Relaxed surfaces of Ti7N8 (Fm-3m)

Miller indices refer to the conventional cell with roughly a = 8.4 Å. A slab's termination, or an adsorbate's site, needn't be the most stable one. Unless it was free, the lattice is the bulk crystal's, which may come from another functional.

A (100) slab (16 N and 14 Ti atoms), relaxed in r2SCAN with the first 15 atoms held:
30
Lattice="5.941 0 0 0 5.941 0 0 0 21.0621" pbc="T T F"
N 0 0 5.997
N 2.97 0 6.145
N 0 2.97 6.145
N 2.97 2.97 6.155
Ti 1.448 1.448 6.315
Ti 4.493 1.448 6.315
Ti 1.448 4.493 6.315
Ti 4.493 4.493 6.315
Ti 2.97 0 8.261
N 1.528 1.528 8.261
N 4.413 1.528 8.261
Ti 0 2.97 8.261
Ti 2.97 2.97 8.261
N 1.528 4.413 8.261
N 4.413 4.413 8.261
N 2.97 2.97 10.273
N 0 0 10.444
N 2.97 0 10.415
Ti 1.499 1.499 10.367
Ti 4.442 1.499 10.367
N 0 2.97 10.415
Ti 1.499 4.442 10.367
Ti 4.442 4.442 10.367
Ti 0 0 12.402
Ti 2.97 0 12.361
N 1.416 1.416 12.415
N 4.525 1.416 12.415
Ti 0 2.97 12.361
N 1.416 4.525 12.415
N 4.525 4.525 12.415

A (100) slab (16 N and 14 Ti atoms), relaxed in r2SCAN with the first 15 atoms held:
30
Lattice="5.941 0 0 0 5.941 0 0 0 21.0621" pbc="T T F"
Ti 0 0 6.161
Ti 2.97 0 6.23
N 1.414 1.414 6.161
N 4.527 1.414 6.161
Ti 0 2.97 6.23
N 1.414 4.527 6.161
N 4.527 4.527 6.161
N 0 0 8.14
N 2.97 0 8.2
Ti 1.485 1.485 8.2
Ti 4.456 1.485 8.2
N 0 2.97 8.2
Ti 1.485 4.456 8.2
Ti 4.456 4.456 8.2
N 2.97 2.97 8.261
Ti 2.97 0 10.273
Ti 0 2.97 10.273
Ti 2.97 2.97 10.277
N 1.513 1.513 10.353
N 4.428 1.513 10.353
N 1.513 4.428 10.353
N 4.428 4.428 10.353
Ti 1.45 1.45 12.272
Ti 4.491 1.45 12.272
Ti 1.45 4.491 12.272
Ti 4.491 4.491 12.272
N 2.97 0 12.427
N 0 2.97 12.427
N 2.97 2.97 12.419
N 0 0 12.6

A (100) slab with H added as an adsorbate (1 H, 16 N and 14 Ti atoms), relaxed in r2SCAN with the first 15 atoms held:
31
Lattice="5.941 0 0 0 5.941 0 0 0 21.0621" pbc="T T F"
N 0 0 5.997
N 2.97 0 6.145
N 0 2.97 6.145
N 2.97 2.97 6.155
Ti 1.448 1.448 6.315
Ti 4.493 1.448 6.315
Ti 1.448 4.493 6.315
Ti 4.493 4.493 6.315
Ti 2.97 0 8.261
N 1.528 1.528 8.261
N 4.413 1.528 8.261
Ti 0 2.97 8.261
Ti 2.97 2.97 8.261
N 1.528 4.413 8.261
N 4.413 4.413 8.261
Ti 1.526 1.526 10.285
N 2.966 2.966 10.326
Ti 4.421 4.421 10.295
Ti 4.433 1.501 10.356
N 5.934 2.975 10.421
Ti 1.501 4.433 10.356
N 2.975 5.934 10.421
N 0.021 0.021 10.487
Ti 0.031 0.031 12.398
N 4.494 1.386 12.442
Ti 5.846 3.06 12.364
N 1.386 4.494 12.442
Ti 3.06 5.846 12.364
N 4.529 4.529 12.479
N 1.451 1.451 12.57
H 2.135 2.135 12.899

A (100) slab with H added as an adsorbate (1 H, 16 N and 14 Ti atoms), relaxed in r2SCAN with the first 15 atoms held:
31
Lattice="5.941 0 0 0 5.941 0 0 0 21.0621" pbc="T T F"
Ti 0 0 6.161
Ti 2.97 0 6.23
N 1.414 1.414 6.161
N 4.527 1.414 6.161
Ti 0 2.97 6.23
N 1.414 4.527 6.161
N 4.527 4.527 6.161
N 0 0 8.14
N 2.97 0 8.2
Ti 1.485 1.485 8.2
Ti 4.456 1.485 8.2
N 0 2.97 8.2
Ti 1.485 4.456 8.2
Ti 4.456 4.456 8.2
N 2.97 2.97 8.261
Ti 2.97 0 10.271
N 1.506 1.506 10.349
N 4.435 1.506 10.349
Ti 0 2.97 10.271
Ti 2.97 2.97 10.275
N 1.506 4.434 10.349
N 4.435 4.434 10.349
Ti 1.512 1.511 12.264
Ti 4.429 1.511 12.264
Ti 1.512 4.429 12.264
Ti 4.429 4.429 12.264
N 2.97 0 12.448
N 0 2.97 12.448
N 2.97 2.97 12.461
N 0 0 12.853
H 0 0 13.881
